Relaxed point defects in Pb5Zr4TiO15 (Cm)

Each is one defect in a periodic cell, named by the atoms that it adds and removes. Nearby atoms may have rearranged, and its site needn't be the most stable one. Unless it was free, the lattice is the bulk crystal's, which may come from another functional.

Rh in place of one Zr atom (O75Pb25RhTi5Zr19, charge -3), loosely relaxed in r2SCAN:
125
Lattice="-2.9797 -8.7986 -0.0044 -8.939 2.9329 -0.0131 -2.6842 -2.9329 -20.5685" pbc="T T T"
Pb -11.767 -6.036 -20.579
O -6.056 -8.707 -20.333
O -11.841 -8.531 -20.287
O -9.269 -5.949 -20.345
O -6.192 -3.099 -20.349
O -12.259 -2.95 -20.333
Pb -9.061 -8.803 -20.045
Pb -14.159 -8.781 -19.908
O -7.942 -1.884 -18.448
O -7.898 -10.134 -18.289
Zr -6.199 -8.728 -18.263
Rh -11.235 -8.627 -18.298
O -7.896 -7.451 -18.289
O -11.165 -6.58 -18.295
Zr -6.125 -3.061 -18.274
Zr -12.101 -3.007 -18.286
O -4.849 -7.174 -18.175
Zr -9.141 -5.815 -18.239
O -10.392 -4.082 -18.177
O -5.036 -10.342 -18.015
O -7.6 -4.516 -18.033
O -10.823 -1.391 -17.978
O -4.592 -4.339 -17.94
Pb -9.127 -2.659 -16.725
Pb -3.011 -3.011 -16.463
Pb -9.045 -8.871 -16.394
Pb -11.962 -6.146 -16.266
O -11.616 -8.632 -16.16
Pb -5.759 -5.975 -16.161
O -6.277 -2.674 -16.167
O -6.297 -8.594 -16.13
O -9.444 -6.054 -16.135
O -12.305 -3.104 -16.119
Zr -6.137 -2.918 -14.171
O -10.698 -1.374 -14.159
Zr -6.125 -8.806 -14.117
Zr -9.103 -5.852 -14.122
O -4.8 -4.466 -14.071
Zr -12.013 -2.931 -14.1
Zr -9.039 -0.018 -14.126
O -4.727 -10.302 -14.025
O -7.732 -4.352 -13.963
O -7.75 -7.361 -13.856
O -4.835 -7.212 -13.944
O -10.719 -4.456 -13.874
O -4.765 -1.404 -13.895
O -10.722 -7.261 -13.788
O -7.695 -1.492 -13.788
Pb -8.797 -8.801 -12.175
Pb -5.831 -5.816 -12.22
Pb -11.725 -5.889 -12.088
Pb -8.729 -2.97 -12.102
Pb -2.814 -2.826 -12.146
O -3.409 -5.768 -11.954
O -9.404 -0.026 -11.951
O -6.349 -8.851 -11.933
O -9.323 -5.839 -11.902
O -6.34 -3.018 -11.918
Ti -5.993 -8.784 -10.09
O -10.837 -7.358 -10.06
Ti -8.938 -5.896 -10.071
Ti -3.045 -5.842 -10.088
O -10.859 -4.36 -10.051
Ti -5.978 -2.932 -10.076
Ti -8.979 -0.018 -10.095
O -7.805 -7.345 -9.976
O -4.875 -7.341 -10.035
O -7.828 -4.43 -9.974
O -10.856 -1.46 -9.99
O -7.864 -1.482 -10.049
O -4.857 -1.494 -10.004
O -1.914 -1.489 -10.037
O -4.842 -4.387 -9.932
Pb -11.788 -5.832 -8.293
Pb -5.854 -5.839 -8.305
Pb -8.811 -2.953 -8.266
Pb -2.871 -2.912 -8.341
O -9.45 -5.859 -8.173
O -9.414 0.002 -8.166
Pb -5.805 0.014 -8.229
O -6.386 -8.871 -8.132
O -3.468 -5.94 -8.135
O -6.446 -2.92 -8.143
O -7.795 -7.374 -6.188
Zr -9.137 -5.895 -6.062
Zr -3.203 -5.837 -6.073
O -4.922 -4.552 -6.066
Zr -6.202 -2.994 -6.074
Zr -9.177 -0.04 -6.088
O -10.845 -7.262 -6.029
O -10.899 -4.529 -6.02
O -7.891 -4.302 -6.03
O -7.835 -1.534 -6.017
O -10.844 -1.376 -6.044
O -4.887 -1.406 -5.965
Zr -3.245 -0.059 -6.044
O -1.759 -1.421 -5.886
O -4.822 -7.341 -5.766
Pb -12.061 -5.915 -4.439
O -9.357 -5.961 -3.99
Pb -5.852 -6.047 -4.047
O -3.404 -5.751 -3.951
O -6.442 -2.838 -3.969
Pb -5.933 -0.257 -3.992
Pb -8.829 -2.831 -3.946
O -9.393 -0.075 -3.945
O -3.592 0.099 -3.939
Pb -2.901 -3.159 -3.826
O -4.879 -7.295 -2.073
Zr -9.217 -5.891 -1.991
O -7.874 -4.315 -1.992
O -4.749 -4.343 -1.866
O -1.962 -4.323 -1.872
O -1.988 -1.608 -1.939
O -7.913 -1.531 -1.929
O -4.979 -1.356 -1.932
Zr -3.233 -0.017 -1.855
Zr -9.166 0.058 -1.857
Zr -3.278 -6.003 -1.838
O -10.731 -4.42 -1.757
Zr -6.225 -3.01 -1.85
O -7.85 -7.382 -1.651
O -7.745 1.461 -1.623
Pb -3.064 -3.153 -0.091
Pb -6.012 0.053 -0.01

Rh in place of one Zr atom (O75Pb25RhTi5Zr19, charge -2, atomic moments summing to 1 μB), loosely relaxed in r2SCAN:
125
Lattice="-2.9797 -8.7986 -0.0044 -8.939 2.9329 -0.0131 -2.6842 -2.9329 -20.5685" pbc="T T T"
Pb -14.577 -8.763 -20.511
Pb -11.602 -5.989 -20.51
Pb -8.6 -2.896 -20.513
O -6.264 -8.836 -20.331
O -12.213 -8.745 -20.307
O -9.21 -5.9 -20.302
O -6.206 -2.961 -20.296
O -12.29 -2.906 -20.284
Zr -11.976 -8.809 -18.268
Zr -6.056 -8.786 -18.312
Zr -8.995 -5.876 -18.274
Zr -12.001 -2.929 -18.275
Zr -6.015 -2.931 -18.267
O -13.678 -7.402 -18.151
O -10.712 -7.221 -18.169
O -7.707 -1.557 -18.181
O -10.719 -1.353 -18.175
O -7.68 -7.399 -18.062
O -4.727 -7.265 -18.079
O -10.68 -4.464 -18.146
O -7.692 -4.328 -18.101
O -7.665 -10.216 -18.043
O -4.717 -4.468 -18.036
Pb -11.713 -5.814 -16.397
Pb -2.793 -2.881 -16.416
Pb -8.657 -8.838 -16.26
Pb -5.741 -5.92 -16.348
Pb -8.686 -2.975 -16.308
O -9.298 0.005 -16.151
O -6.282 -8.81 -16.113
O -9.327 -5.837 -16.139
O -12.255 -2.98 -16.13
O -6.332 -2.882 -16.12
Zr -6.061 -8.8 -14.075
Zr -9.066 -5.856 -14.106
Zr -12.044 -2.936 -14.103
Zr -6.072 -2.927 -14.081
Zr -9.064 0.004 -14.121
O -7.759 -7.399 -13.999
O -4.787 -7.236 -13.971
O -10.739 -4.478 -13.96
O -7.772 -4.295 -14.035
O -7.761 -1.537 -13.966
O -10.734 -1.401 -13.96
O -4.791 -1.357 -13.995
O -4.765 -10.337 -13.923
O -10.73 -7.261 -13.945
O -4.749 -4.449 -13.935
Pb -11.736 -5.865 -12.157
Pb -8.778 -2.905 -12.168
Pb -8.757 -8.722 -12.142
Pb -5.774 -5.844 -12.109
Pb -2.8 -2.991 -12.139
O -9.329 -5.836 -11.958
O -6.387 -2.947 -11.957
O -9.38 -0.06 -11.985
O -6.399 -8.748 -11.943
O -3.407 -5.911 -11.924
Ti -8.909 -0.025 -10.159
Ti -5.999 -8.8 -10.086
O -10.794 -7.345 -10.1
Ti -3.01 -5.982 -10.066
Ti -9.004 -5.793 -10.082
Ti -6.01 -2.87 -10.094
O -10.852 -1.557 -10.052
O -7.781 -1.5 -10.072
O -1.899 -1.438 -10.071
O -7.863 -7.277 -10.016
O -4.881 -7.314 -10.025
O -10.814 -4.466 -10.023
O -7.879 -4.377 -9.981
O -4.94 -4.378 -10.028
O -4.86 -1.44 -10.047
Pb -5.878 -5.836 -8.393
O -9.414 -0.008 -8.359
Pb -2.766 -2.999 -8.341
Pb -8.804 -2.723 -8.264
Pb -5.831 0.096 -8.331
O -6.425 -8.775 -8.161
Pb -11.81 -6.163 -8.242
O -9.437 -5.942 -8.144
O -3.476 -5.863 -8.15
O -6.426 -2.898 -8.147
Zr -6.213 -8.83 -6.077
Zr -3.224 -5.904 -6.103
Zr -9.161 -5.809 -6.098
Zr -6.162 -2.954 -6.098
Rh -9.273 -0.013 -6.091
O -7.872 -7.401 -6.021
O -10.78 -7.324 -5.971
O -10.889 -4.546 -5.976
O -4.877 -4.485 -5.981
O -7.893 -4.263 -6.013
O -10.785 -1.484 -5.991
O -1.836 -1.483 -5.991
O -4.883 -1.379 -5.974
O -4.884 -7.262 -5.898
O -7.784 -1.477 -5.944
Pb -6.277 0.034 -4.523
Pb -11.958 -6.112 -4.369
Pb -8.93 -2.661 -4.309
Pb -5.878 -5.949 -4.152
Pb -2.796 -3.024 -4.167
O -9.433 -5.952 -3.968
O -6.484 -2.902 -3.957
O -3.434 0.049 -3.964
O -3.494 -5.791 -3.946
O -9.435 -0.039 -3.792
Zr -9.265 -5.869 -1.958
Zr -3.322 0 -1.968
Zr -3.276 -5.876 -1.897
Zr -6.28 -2.908 -1.935
O -5.011 -7.197 -1.834
O -2.04 -4.277 -1.751
Zr -9.223 -0.007 -1.792
O -10.878 -4.45 -1.733
O -7.878 -4.39 -1.678
O -4.958 -4.449 -1.738
O -7.946 -1.58 -1.702
O -1.989 -1.518 -1.737
O -4.932 -1.407 -1.681
O -7.906 1.539 -1.67
O -7.905 -7.368 -1.633
Pb -6.088 -5.834 -0.144
Pb -3.084 -2.854 -0.076

Rh in place of one Zr atom (O75Pb25RhTi5Zr19, atomic moments summing to 0.9 μB), loosely relaxed in r2SCAN:
125
Lattice="-2.9797 -8.7986 -0.0044 -8.939 2.9329 -0.0131 -2.6842 -2.9329 -20.5685" pbc="T T T"
Pb -8.678 -8.724 -20.552
Pb -11.568 -0.032 -20.494
Pb -11.656 -6.237 -20.377
Pb -8.63 -2.634 -20.37
O -12.171 -8.785 -20.267
O -6.227 -8.811 -20.313
O -9.262 -5.944 -20.303
O -12.228 -2.937 -20.336
O -6.212 -2.867 -20.305
Zr -6.021 -8.837 -18.281
Zr -8.943 -5.792 -18.288
Zr -12.004 -2.999 -18.329
Zr -5.949 -2.98 -18.275
Rh -12.114 -8.818 -18.229
O -13.575 -7.419 -18.2
O -7.7 -7.409 -18.199
O -10.812 -7.337 -18.234
O -7.694 -4.259 -18.184
O -7.816 -1.471 -18.229
O -10.625 -1.4 -18.194
O -7.694 -10.171 -18.121
O -10.689 -4.54 -18.112
O -4.641 -4.445 -18.126
O -4.662 -7.306 -18.009
Pb -11.728 -6.014 -16.476
Pb -8.756 -8.762 -16.449
Pb -8.715 -2.723 -16.376
O -9.285 -6.016 -16.177
Pb -5.693 -5.993 -16.243
Pb -2.772 -3.168 -16.24
O -6.342 -2.823 -16.163
O -9.228 -0.083 -16.164
O -6.356 -8.713 -16.143
O -3.273 -5.729 -16.132
Zr -6.098 -8.814 -14.121
O -4.817 -7.193 -14.105
Zr -9.07 -5.868 -14.146
Zr -12.021 -2.96 -14.088
Zr -6.092 -2.906 -14.125
O -10.786 -1.334 -14.053
Zr -9.054 0.012 -14.086
O -4.755 -10.319 -13.983
O -4.779 -4.445 -13.995
O -7.806 -1.585 -13.973
O -4.779 -1.371 -13.954
O -7.726 -7.372 -13.893
O -10.717 -7.27 -13.941
O -10.682 -4.449 -13.931
O -7.714 -4.369 -13.93
Pb -5.86 -5.8 -12.254
Pb -8.761 -2.979 -12.158
Pb -8.746 -8.75 -12.142
Pb -11.714 -5.891 -12.119
Pb -2.823 -2.887 -12.145
O -3.43 -5.859 -11.96
O -9.369 -0.007 -11.96
O -6.341 -8.798 -11.945
O -9.346 -5.892 -11.932
O -6.372 -2.949 -11.943
Ti -5.983 -8.775 -10.087
Ti -8.967 -5.898 -10.084
Ti -3.059 -5.865 -10.105
Ti -6.01 -2.918 -10.089
Ti -8.981 -0.014 -10.095
O -10.851 -7.342 -10.043
O -7.832 -7.341 -10.007
O -4.852 -7.341 -9.99
O -10.863 -4.381 -10.047
O -7.862 -4.419 -10.008
O -4.88 -4.377 -9.977
O -10.878 -1.462 -10.041
O -7.869 -1.471 -10.034
O -4.87 -1.482 -10.008
O -1.904 -1.467 -10.018
Pb -2.904 -2.945 -8.383
Pb -11.827 -5.832 -8.348
Pb -5.854 -5.83 -8.323
Pb -8.838 -2.968 -8.339
Pb -5.827 -0.028 -8.281
O -9.447 -5.852 -8.167
O -9.429 -0.021 -8.158
O -6.422 -8.819 -8.136
O -3.461 -5.871 -8.14
O -6.465 -2.904 -8.143
Zr -6.2 -8.811 -6.072
Zr -9.181 -5.828 -6.102
Zr -3.224 -5.843 -6.081
Zr -6.199 -2.962 -6.073
Zr -9.2 -0.023 -6.108
O -7.901 -7.408 -6.015
O -10.855 -7.272 -5.959
O -10.92 -4.523 -5.995
O -4.932 -4.526 -6.032
O -7.918 -4.269 -6.032
O -10.86 -1.37 -5.958
O -4.914 -1.375 -5.984
O -4.875 -7.282 -5.863
O -7.829 -1.499 -5.864
O -1.821 -1.457 -5.854
Pb -12.002 -5.926 -4.345
Pb -5.967 0.032 -4.268
Pb -5.891 -5.886 -4.098
Pb -8.837 -2.817 -4.062
O -9.434 -5.908 -3.983
Pb -2.884 -2.981 -4.009
O -3.506 -5.781 -3.939
O -6.452 -3.02 -3.941
O -9.454 -0.022 -3.933
O -3.564 0.055 -3.947
Zr -9.261 -5.878 -1.989
O -7.939 -1.582 -1.953
O -4.992 -7.186 -1.858
Zr -3.274 -5.899 -1.881
Zr -6.266 -2.883 -1.86
Zr -9.198 -0.027 -1.856
Zr -3.311 0.023 -1.901
O -2.051 -4.248 -1.846
O -1.983 -1.53 -1.813
O -7.956 -7.412 -1.723
O -10.869 -4.464 -1.702
O -7.911 -4.385 -1.727
O -4.92 -4.435 -1.683
O -4.861 -1.461 -1.702
O -7.914 1.533 -1.672
Pb -3.109 -2.9 -0.153

Rh in place of one Zr atom (O75Pb25RhTi5Zr19, charge +2, atomic moments summing to 2.7 μB), loosely relaxed in r2SCAN:
125
Lattice="-2.9797 -8.7986 -0.0044 -8.939 2.9329 -0.0131 -2.6842 -2.9329 -20.5685" pbc="T T T"
Pb -8.604 -8.882 -20.47
O -12.114 -8.848 -20.362
Pb -5.609 -5.947 -20.442
O -6.211 -8.737 -20.304
O -9.243 -5.84 -20.32
O -12.137 -3.024 -20.299
O -6.333 -2.847 -20.307
Zr -12.012 -8.801 -18.4
Zr -6.004 -8.832 -18.256
Zr -9.017 -5.839 -18.277
Zr -11.946 -2.94 -18.251
Zr -6.05 -2.923 -18.28
O -7.736 -10.131 -18.241
O -4.755 -7.212 -18.157
O -4.723 -4.468 -18.182
O -7.665 -7.367 -18.103
O -10.715 -4.535 -18.06
O -13.59 -7.406 -18.015
O -10.632 -7.337 -18.046
O -7.701 -4.314 -18.048
O -7.684 -1.486 -18.004
O -10.613 -1.411 -17.991
Pb -5.811 -5.867 -16.476
Pb -8.823 -8.721 -16.448
Pb -11.68 -5.971 -16.336
Pb -2.74 -2.965 -16.303
Pb -8.68 -2.805 -16.313
O -6.304 -8.815 -16.128
O -9.289 -5.99 -16.088
O -3.372 -5.827 -16.117
O -6.258 -2.891 -16.096
O -9.288 -0.008 -15.929
Zr -6.117 -8.802 -14.123
Zr -8.983 -5.791 -14.086
Zr -12.056 -2.995 -14.133
Zr -5.996 -2.979 -14.074
O -4.721 -10.407 -13.957
O -10.9 -7.422 -13.954
O -10.765 -4.569 -14.016
O -7.751 -4.254 -13.986
O -10.677 -1.38 -13.994
O -7.905 -1.405 -14.001
Rh -9.183 -0.015 -14.034
O -7.722 -7.393 -13.924
O -4.741 -7.289 -13.91
O -4.682 -4.429 -13.874
O -4.74 -1.404 -13.877
Pb -11.801 -5.878 -12.192
Pb -8.765 -8.775 -12.129
Pb -5.769 -5.985 -12.078
Pb -2.867 -3.01 -12.135
Pb -8.781 -2.816 -12.085
O -9.426 -5.917 -11.99
O -6.44 -2.809 -11.966
O -9.359 -0.067 -12.032
O -6.348 -8.784 -11.929
O -3.35 -5.904 -11.936
Ti -5.978 -8.861 -10.095
O -7.895 -7.287 -10.058
Ti -2.996 -5.914 -10.086
Ti -9.021 -5.821 -10.133
O -7.908 -4.364 -10.079
O -4.913 -4.367 -10.08
Ti -6.006 -2.901 -10.112
Ti -9.027 0.016 -10.081
O -10.873 -7.359 -10.034
O -4.877 -7.345 -10.031
O -10.812 -4.426 -10.006
O -10.832 -1.494 -10.045
O -7.903 -1.454 -10.032
O -1.871 -1.509 -10.037
O -4.869 -1.446 -10.04
Pb -5.858 -5.887 -8.371
Pb -5.855 0.073 -8.384
Pb -11.8 -5.905 -8.292
Pb -2.879 -3.006 -8.285
Pb -8.836 -2.908 -8.342
O -6.452 -8.767 -8.171
O -9.409 -5.903 -8.168
O -3.48 -5.826 -8.165
O -6.448 -2.927 -8.175
O -9.414 -0.019 -8.162
Zr -6.191 -8.776 -6.117
Zr -9.164 -5.876 -6.109
Zr -3.214 -5.882 -6.101
Zr -6.205 -2.905 -6.121
Zr -9.162 -0.011 -6.08
O -10.875 -7.232 -5.997
O -4.919 -7.205 -6.018
O -10.845 -4.478 -6.013
O -1.962 -4.276 -6.019
O -7.868 -1.553 -5.958
O -1.927 -1.544 -6.011
O -7.881 -7.434 -5.932
O -4.862 -4.43 -5.909
O -7.839 -4.348 -5.935
O -4.849 -1.417 -5.908
Pb -3.025 -2.896 -4.325
Pb -11.854 -5.849 -4.195
Pb -5.919 -5.782 -4.226
Pb -8.846 -3.004 -4.135
Pb -5.864 -0.002 -4.136
O -3.495 -5.91 -3.961
O -9.48 -5.829 -3.978
O -9.497 0.035 -3.979
O -6.469 -2.958 -3.949
O -3.439 -0.035 -3.94
Zr -9.257 -0.003 -1.96
O -7.949 -7.432 -1.863
Zr -9.233 -5.85 -1.921
Zr -3.279 -5.844 -1.918
Zr -6.233 -2.974 -1.893
Zr -3.28 -0.023 -1.895
O -10.944 -4.503 -1.783
O -4.982 -4.547 -1.814
O -7.994 -4.246 -1.848
O -7.898 -1.504 -1.773
O -4.945 -1.396 -1.773
O -7.945 1.555 -1.794
O -1.941 -4.336 -1.711
O -4.873 -7.342 -1.608
O -1.885 -1.477 -1.588
Pb -0.203 -0.015 -0.187
Pb -6.026 -0.005 -0.097
Pb -8.967 -2.822 -0.05

Mn in place of one Ti atom (MnO75Pb25Ti4Zr20, charge +3), loosely relaxed in r2SCAN:
125
Lattice="-2.9797 -8.7986 -0.0044 -8.939 2.9329 -0.0131 -2.6842 -2.9329 -20.5685" pbc="T T T"
Pb -11.578 -5.947 -20.525
Pb -11.56 -0.015 -20.505
O -6.253 -8.75 -20.352
O -12.251 -2.879 -20.367
O -12.187 -8.82 -20.345
O -9.145 -5.904 -20.332
O -6.205 -3.011 -20.342
Zr -11.957 -8.822 -18.297
Zr -6.03 -8.78 -18.324
Zr -8.979 -5.894 -18.291
Zr -11.974 -2.936 -18.327
Zr -6.032 -2.946 -18.308
O -13.661 -7.413 -18.2
O -10.704 -7.217 -18.205
O -10.645 -4.46 -18.182
O -7.673 -1.568 -18.173
O -10.7 -1.353 -18.21
O -7.704 -7.455 -18.086
O -4.716 -7.238 -18.122
O -7.64 -4.372 -18.053
O -7.62 -10.271 -18.048
O -4.654 -4.432 -18.005
Pb -2.941 -2.884 -16.572
Pb -11.716 -5.822 -16.469
Pb -5.712 -5.872 -16.384
Pb -8.697 -3.003 -16.386
Pb -8.676 -8.86 -16.346
O -9.207 0.014 -16.156
O -6.261 -8.846 -16.12
O -9.328 -5.846 -16.117
O -12.183 -2.991 -16.134
O -6.315 -2.889 -16.093
Zr -9.098 0.023 -14.199
Zr -6.057 -8.815 -14.104
Zr -9.084 -5.913 -14.097
Zr -6.109 -2.95 -14.073
Zr -12.028 -2.915 -14.119
O -7.748 -7.428 -13.962
O -4.745 -7.267 -13.93
O -4.716 -4.434 -13.912
O -7.807 -4.295 -13.938
O -4.765 -1.414 -13.883
O -4.763 -10.377 -13.826
O -10.74 -7.273 -13.842
O -10.702 -4.451 -13.818
O -7.748 -1.48 -13.816
O -10.646 -1.428 -13.783
Pb -8.859 -2.934 -12.27
Pb -8.806 -8.821 -12.208
Pb -3.001 -2.931 -12.242
Pb -5.78 -5.985 -12.148
Pb -11.715 -5.761 -12.128
O -6.39 -8.771 -11.937
O -9.321 -5.879 -11.865
O -3.4 -5.916 -11.914
O -6.365 -2.933 -11.877
O -9.48 0.042 -11.643
Ti -6.028 -8.84 -10.108
Ti -8.839 -5.769 -10.06
Ti -3.002 -5.842 -10.087
Ti -5.938 -3.088 -10.08
O -11.102 -7.402 -9.995
O -4.876 -7.405 -10.002
O -7.802 -7.28 -9.965
O -4.76 -4.452 -9.956
O -10.811 -4.407 -10.025
O -10.849 -1.466 -9.96
O -4.856 -1.528 -9.978
O -1.961 -1.528 -9.998
Mn -9.094 0.078 -10.023
O -7.706 -4.341 -9.935
O -8.04 -1.175 -9.935
Pb -3.027 -2.914 -8.412
Pb -5.878 -6.061 -8.275
Pb -11.836 -5.605 -8.265
Pb -5.827 -0.108 -8.325
O -9.518 0.086 -8.273
O -9.461 -5.867 -8.198
Pb -8.815 -2.966 -8.154
O -6.456 -2.787 -8.177
O -6.453 -8.82 -8.13
O -3.451 -6.027 -8.136
O -7.962 -4.238 -6.155
Zr -6.205 -8.835 -6.072
Zr -9.182 -5.888 -6.125
Zr -3.237 -5.813 -6.078
O -10.937 -4.54 -6.081
Zr -6.193 -2.949 -6.101
O -7.918 -1.53 -6.068
Zr -9.21 0.036 -6.11
O -7.846 -7.365 -5.969
O -4.929 -7.261 -5.98
O -4.901 -4.48 -6
O -10.801 -1.432 -6.008
O -4.963 -1.331 -6.007
O -10.824 -7.286 -5.942
O -1.882 -1.532 -5.866
Pb -8.946 -2.811 -4.257
Pb -11.877 -5.822 -4.234
Pb -5.942 0.024 -4.218
Pb -5.898 -5.989 -4.135
O -3.479 -5.949 -3.971
O -9.444 -5.789 -3.998
O -6.547 -2.889 -4.008
Pb -2.865 -2.924 -3.999
O -9.4 -0.113 -3.985
O -3.541 0.049 -3.959
Zr -9.235 -5.854 -1.952
Zr -6.264 -2.917 -1.959
Zr -3.258 -5.897 -1.903
O -2 -1.584 -1.933
Zr -9.198 -0.006 -1.902
Zr -3.273 0.004 -1.91
O -7.925 -7.406 -1.754
O -4.99 -7.204 -1.845
O -4.927 -4.444 -1.819
O -2.006 -4.292 -1.847
O -4.959 -1.377 -1.809
O -7.904 1.534 -1.789
O -10.866 -4.462 -1.744
O -7.861 -4.374 -1.697
O -7.929 -1.567 -1.734
Pb -6.035 -5.76 -0.117
Pb -3.039 -2.955 -0.1
Pb -5.972 0.026 -0.054

Mn in place of one Ti atom (MnO75Pb25Ti4Zr20, charge +1, atomic moments summing to 1.9 μB), relaxed in r2SCAN:
125
Lattice="-2.9797 -8.7986 -0.0044 -8.939 2.9329 -0.0131 -2.6842 -2.9329 -20.5685" pbc="T T T"
Pb -11.602 -5.889 -20.569
O -12.198 -8.809 -20.34
O -6.246 -8.765 -20.333
O -9.206 -5.873 -20.324
O -6.251 -2.96 -20.325
O -12.223 -2.932 -20.346
Zr -11.969 -8.805 -18.3
Zr -6.017 -8.789 -18.303
Zr -8.992 -5.883 -18.282
Zr -11.978 -2.938 -18.314
Zr -6.027 -2.938 -18.294
O -13.659 -7.413 -18.158
O -10.692 -7.233 -18.155
O -10.693 -1.365 -18.167
O -7.666 -10.216 -18.1
O -7.695 -7.429 -18.107
O -4.717 -7.24 -18.113
O -10.655 -4.463 -18.125
O -4.68 -4.445 -18.072
O -7.678 -4.34 -18.09
O -7.684 -1.546 -18.125
Pb -2.835 -2.919 -16.494
Pb -8.698 -8.828 -16.373
Pb -5.718 -5.865 -16.386
Pb -11.679 -5.831 -16.39
Pb -8.696 -2.968 -16.374
O -6.289 -8.828 -16.126
O -9.294 -5.87 -16.115
O -12.239 -2.934 -16.138
O -6.299 -2.915 -16.111
O -9.27 0.004 -16.135
Zr -9.079 0.013 -14.154
Zr -6.077 -8.816 -14.105
Zr -9.06 -5.868 -14.078
Zr -12.032 -2.922 -14.119
Zr -6.092 -2.949 -14.081
O -10.754 -4.495 -13.953
O -4.75 -10.347 -13.852
O -7.73 -7.401 -13.916
O -10.723 -7.282 -13.878
O -4.772 -7.26 -13.947
O -4.74 -4.457 -13.895
O -7.771 -4.299 -13.947
O -7.731 -1.496 -13.883
O -4.765 -1.398 -13.911
O -10.685 -1.414 -13.849
Pb -8.807 -8.816 -12.189
Pb -5.8 -5.955 -12.182
Pb -11.753 -5.8 -12.192
Pb -2.894 -2.937 -12.211
Pb -8.775 -2.83 -12.163
O -6.359 -8.8 -11.918
O -3.391 -5.952 -11.923
O -9.364 -5.824 -11.9
O -6.359 -2.904 -11.899
O -9.397 -0.05 -11.777
Ti -5.987 -8.878 -10.094
Ti -3.024 -5.892 -10.091
Ti -8.908 -5.724 -10.083
Ti -5.936 -3.032 -10.084
Mn -9.111 0.097 -10.065
O -11.002 -7.412 -9.975
O -4.862 -7.403 -9.985
O -7.871 -7.259 -10.009
O -10.805 -4.42 -9.997
O -4.795 -4.435 -9.989
O -7.758 -4.319 -10.003
O -10.86 -1.509 -9.989
O -4.83 -1.501 -10
O -1.867 -1.527 -9.979
O -7.933 -1.252 -9.968
Pb -5.94 -0.012 -8.481
Pb -2.947 -2.982 -8.351
Pb -8.851 -2.716 -8.353
Pb -5.877 -6.032 -8.314
Pb -11.835 -5.727 -8.302
O -6.46 -8.777 -8.159
O -9.445 -5.89 -8.179
O -6.434 -2.841 -8.173
O -9.462 -0.072 -8.205
O -3.462 -5.958 -8.132
Zr -6.237 -8.824 -6.117
Zr -9.177 -5.871 -6.136
Zr -3.231 -5.866 -6.078
Zr -6.209 -2.933 -6.126
Zr -9.195 0.018 -6.111
O -10.857 -7.264 -5.966
O -4.953 -7.233 -6.013
O -10.872 -4.498 -5.983
O -7.93 -1.572 -6.023
O -1.924 -1.55 -5.958
O -10.875 -1.384 -5.971
O -7.864 -7.391 -5.92
O -4.892 -4.46 -5.947
O -7.86 -4.344 -5.931
O -4.91 -1.387 -5.919
Pb -5.956 -5.89 -4.251
Pb -11.849 -5.883 -4.185
Pb -8.887 -2.941 -4.233
Pb -2.939 -2.924 -4.194
Pb -5.898 0.015 -4.178
O -9.475 -5.867 -3.968
O -3.526 -5.922 -3.963
O -6.512 -2.889 -3.97
O -9.449 -0.012 -3.985
O -3.491 0.012 -3.951
Zr -9.233 -5.867 -1.924
Zr -3.28 -5.881 -1.924
Zr -6.261 -2.931 -1.936
Zr -9.236 -0.016 -1.927
Zr -3.265 0 -1.911
O -7.935 -7.418 -1.772
O -10.907 -4.479 -1.767
O -4.947 -4.467 -1.769
O -7.925 -4.325 -1.756
O -1.995 -4.308 -1.797
O -1.973 -1.553 -1.78
O -4.955 -1.384 -1.774
O -7.945 1.549 -1.782
O -4.959 -7.245 -1.736
O -7.927 -1.544 -1.74
Pb -3.004 -2.948 -0.058
Pb -5.967 -5.833 -0.045
Pb -5.963 -0.008 -0.031
Pb -8.932 2.918 -0.016
